Relaxed structures: Pm-3n Nb3Te(110) on Pnma CaTiO3(100)

1 cell of Nb3Te(110) on 1 of CaTiO3(100), with [001] along [001]; the film is strained by +2.6% and +2.1% in the plane and −1.4% along its normal. The learned potential PET-MAD placed the film on the substrate, for up to three pairs of terminations. DFT then relaxed up to 6 Å on each side of the interface, with the rest of the substrate held and the rest of the film rigid, and the same atoms of each slab alone.

The interface (14 Ca, 24 Nb, 42 O, 8 Te and 14 Ti atoms), relaxed in r2SCAN+rVV10:
102
Lattice="5.3625 0 0 0 7.62 0 0 0 46.08" pbc="T T F"
O 3.659 0.098 6.595
O 3.659 3.716 6.591
O 0.365 1.906 7.247
Ca 2.693 5.717 7.35
Ti 5.133 0.077 7.544
Ti 5.133 3.736 7.542
O 5.293 5.716 7.472
Ca 2.589 1.908 7.667
O 1.648 4.031 8.613
O 1.648 7.401 8.613
O 4.328 0.264 9.165
O 4.329 3.547 9.166
Ca 0.031 5.715 9.999
O 2.291 1.906 10.141
Ti 2.605 3.816 10.203
Ti 2.604 7.617 10.203
O 3.076 5.715 10.299
Ca 5.276 1.905 10.526
O 1.119 4.124 11.369
O 1.119 7.306 11.37
O 3.803 0.304 11.814
O 3.803 3.506 11.814
Ca 2.637 5.715 12.731
O 0.408 1.905 12.857
Ti 0 0 12.956
Ti 0 3.81 12.956
O 4.954 5.715 13.055
Ca 2.725 1.905 13.181
O 1.559 4.114 14.099
O 1.559 7.316 14.099
O 4.24 0.304 14.536
O 4.24 3.506 14.536
Ca 0.044 5.715 15.454
O 2.273 1.905 15.579
Ti 2.681 0 15.678
Ti 2.681 3.81 15.678
O 3.089 5.715 15.777
Ca 5.319 1.905 15.903
O 1.122 4.114 16.821
O 1.122 7.316 16.821
O 3.803 0.304 17.258
O 3.803 3.506 17.258
Ca 2.637 5.715 18.176
O 0.408 1.905 18.301
Ti 0 0 18.4
Ti 0 3.81 18.4
O 4.954 5.715 18.5
Ca 2.725 1.905 18.625
O 1.57 4.091 19.573
O 1.557 7.346 19.568
O 4.234 0.322 19.973
O 4.261 3.466 20.033
Ca 0.073 5.764 20.838
Ti 2.713 3.829 21.068
Ti 2.712 7.597 21.149
O 2.309 1.916 21.206
O 3.123 5.702 21.163
Ca 5.347 1.804 21.349
O 1.104 4.21 22.337
O 1.154 7.259 22.291
O 3.894 0.18 22.704
O 3.74 3.664 22.819
Ca 2.622 5.671 23.497
Ca 2.703 1.873 23.744
O 0.316 1.939 23.799
Ti 5.319 3.947 23.801
Ti 0.085 7.57 23.998
O 4.762 5.741 24.5
O 1.857 7.468 24.846
O 1.414 4.074 25.151
Nb 0.366 2.098 25.927
Nb 3.468 7.252 26.024
Nb 4.978 4.784 26.633
Nb 2.31 4.555 26.905
Nb 3.58 1.743 27.622
Nb 0.954 7.555 27.563
Te 0.882 2.729 28.671
Te 3.66 6.537 28.676
Nb 0.964 5.626 29.447
Nb 3.615 3.703 29.496
Nb 2.261 0.839 30.43
Nb 4.938 0.82 30.453
Nb 0.943 3.704 31.359
Nb 3.627 5.591 31.358
Te 3.624 2.743 32.261
Te 0.946 6.553 32.261
Nb 0.943 1.78 33.165
Nb 3.626 7.516 33.163
Nb 2.285 4.648 34.091
Nb 4.966 4.648 34.094
Nb 3.626 1.778 35.039
Nb 0.945 7.518 35.037
Te 0.946 2.741 35.903
Te 3.624 6.559 35.901
Nb 3.626 3.77 36.837
Nb 0.945 5.532 36.841
Nb 2.288 0.84 37.683
Nb 4.968 0.839 37.682
Nb 0.947 3.614 38.611
Nb 3.621 5.691 38.609
Te 3.627 2.753 39.541
Te 0.94 6.547 39.546

The strained slab of Pm-3n Nb3Te(110) alone (24 Nb and 8 Te atoms), relaxed in r2SCAN+rVV10:
32
Lattice="5.3625 0 0 0 7.62 0 0 0 26.88" pbc="T T F"
Nb 0.966 2.001 6.675
Nb 3.648 7.198 6.676
Nb 2.313 4.6 7.561
Nb 4.994 4.6 7.56
Nb 3.653 1.65 8.155
Nb 0.971 7.549 8.156
Te 0.971 2.687 9.331
Te 3.653 6.513 9.331
Nb 3.652 3.625 10.112
Nb 0.971 5.574 10.112
Nb 2.312 0.79 11.086
Nb 4.993 0.789 11.086
Nb 0.97 3.656 12.01
Nb 3.654 5.543 12.01
Te 3.651 2.695 12.913
Te 0.973 6.505 12.913
Nb 0.971 1.732 13.817
Nb 3.653 7.468 13.815
Nb 2.312 4.6 14.742
Nb 4.994 4.6 14.745
Nb 3.653 1.73 15.691
Nb 0.972 7.47 15.689
Te 0.973 2.693 16.554
Te 3.652 6.51 16.552
Nb 3.653 3.722 17.488
Nb 0.972 5.484 17.492
Nb 2.316 0.792 18.335
Nb 4.995 0.79 18.333
Nb 0.975 3.566 19.262
Nb 3.648 5.643 19.261
Te 3.654 2.705 20.192
Te 0.968 6.499 20.197

The interface (14 Ca, 24 Nb, 42 O, 8 Te and 14 Ti atoms), relaxed in r2SCAN+rVV10:
102
Lattice="5.3625 0 0 0 7.62 0 0 0 48" pbc="T T F"
O 3.659 0.098 7.126
O 3.659 3.716 7.122
O 0.365 1.906 7.778
Ca 2.693 5.717 7.882
O 5.293 5.716 8.003
Ti 5.133 0.077 8.075
Ti 5.133 3.736 8.073
Ca 2.589 1.908 8.198
O 1.648 4.031 9.144
O 1.648 7.401 9.144
O 4.328 0.264 9.697
O 4.329 3.547 9.697
Ca 0.031 5.715 10.53
O 2.291 1.906 10.673
Ti 2.605 3.816 10.734
Ti 2.604 7.617 10.734
O 3.076 5.715 10.831
Ca 5.276 1.905 11.058
O 1.119 4.124 11.901
O 1.119 7.306 11.901
O 3.803 0.304 12.345
O 3.803 3.506 12.345
Ca 2.637 5.715 13.263
O 0.408 1.905 13.389
Ti 0 0 13.488
Ti 0 3.81 13.488
O 4.954 5.715 13.587
Ca 2.725 1.905 13.713
O 1.559 4.114 14.63
O 1.559 7.316 14.63
O 4.24 0.304 15.067
O 4.24 3.506 15.067
Ca 0.044 5.715 15.985
O 2.273 1.905 16.111
Ti 2.681 0 16.21
Ti 2.681 3.81 16.21
O 3.089 5.715 16.309
Ca 5.319 1.905 16.435
O 1.122 4.114 17.352
O 1.122 7.316 17.352
O 3.803 0.304 17.789
O 3.803 3.506 17.789
Ca 2.637 5.715 18.707
O 0.408 1.905 18.833
Ti 0 0 18.932
Ti 0 3.81 18.932
O 4.954 5.715 19.031
Ca 2.725 1.905 19.157
O 1.573 4.067 20.096
O 1.553 7.351 20.172
O 4.247 3.51 20.526
O 4.254 0.294 20.599
Ca 0.062 5.723 21.345
Ti 2.725 3.839 21.625
Ca 0.051 1.956 21.714
O 3.124 5.715 21.747
Ti 2.72 7.573 21.668
O 2.355 1.885 21.767
O 1.073 4.165 22.752
O 1.099 7.133 22.991
O 3.772 3.666 23.302
O 3.652 0.091 23.538
O 0.293 1.845 24.047
Ca 2.566 1.978 24.248
Ca 2.66 5.636 24.169
Ti 0.058 3.852 24.27
Ti 5.328 7.615 24.354
O 4.854 5.617 24.962
O 1.692 3.913 25.293
O 0.675 7.533 26.114
Te 4.431 2.759 26.649
Nb 4.957 6.012 27.09
Nb 1.814 3.581 27.274
Nb 0.801 0.874 28.051
Nb 3.421 0.813 28.33
Nb 2.126 5.661 28.955
Nb 4.811 3.89 29.101
Te 2.087 2.829 30.014
Te 4.854 6.621 29.982
Nb 2.135 7.581 30.829
Nb 4.781 1.875 30.872
Nb 0.779 4.73 31.825
Nb 3.459 4.74 31.795
Nb 2.118 1.85 32.722
Nb 4.797 7.583 32.722
Te 4.8 2.812 33.625
Te 2.115 6.622 33.624
Nb 2.118 3.775 34.527
Nb 4.797 5.659 34.528
Nb 0.776 0.907 35.454
Nb 3.458 0.907 35.457
Nb 4.799 3.758 36.417
Nb 2.118 5.658 36.396
Te 2.117 2.812 37.23
Te 4.8 6.635 37.238
Nb 2.116 0.033 38.213
Nb 4.798 1.797 38.341
Nb 0.777 4.706 39.003
Nb 3.456 4.716 38.999
Nb 2.115 1.92 39.878
Nb 4.794 7.335 39.962
Te 2.112 6.618 40.927

The strained slab of Pm-3n Nb3Te(110) alone (24 Nb and 8 Te atoms), relaxed in r2SCAN+rVV10:
32
Lattice="5.3625 0 0 0 7.62 0 0 0 28" pbc="T T F"
Te 4.795 2.871 6.718
Nb 2.114 3.541 7.678
Nb 4.796 5.789 7.728
Nb 0.769 0.958 8.618
Nb 3.458 0.954 8.61
Nb 2.111 5.649 9.254
Nb 4.793 3.894 9.431
Te 2.114 2.873 10.39
Te 4.793 6.662 10.369
Nb 4.794 1.898 11.235
Nb 2.113 7.611 11.188
Nb 0.77 4.753 12.174
Nb 3.457 4.752 12.173
Nb 2.115 1.876 13.094
Nb 4.794 7.609 13.095
Te 4.797 2.838 13.997
Te 2.112 6.648 13.997
Nb 2.115 3.801 14.899
Nb 4.794 5.685 14.901
Nb 0.773 0.933 15.826
Nb 3.455 0.933 15.829
Nb 4.796 3.784 16.789
Nb 2.114 5.684 16.769
Te 2.114 2.838 17.603
Te 4.797 6.662 17.611
Nb 2.113 0.059 18.585
Nb 4.794 1.824 18.713
Nb 0.773 4.732 19.375
Nb 3.453 4.742 19.372
Nb 2.112 1.946 20.251
Nb 4.791 7.361 20.334
Te 2.109 6.644 21.299
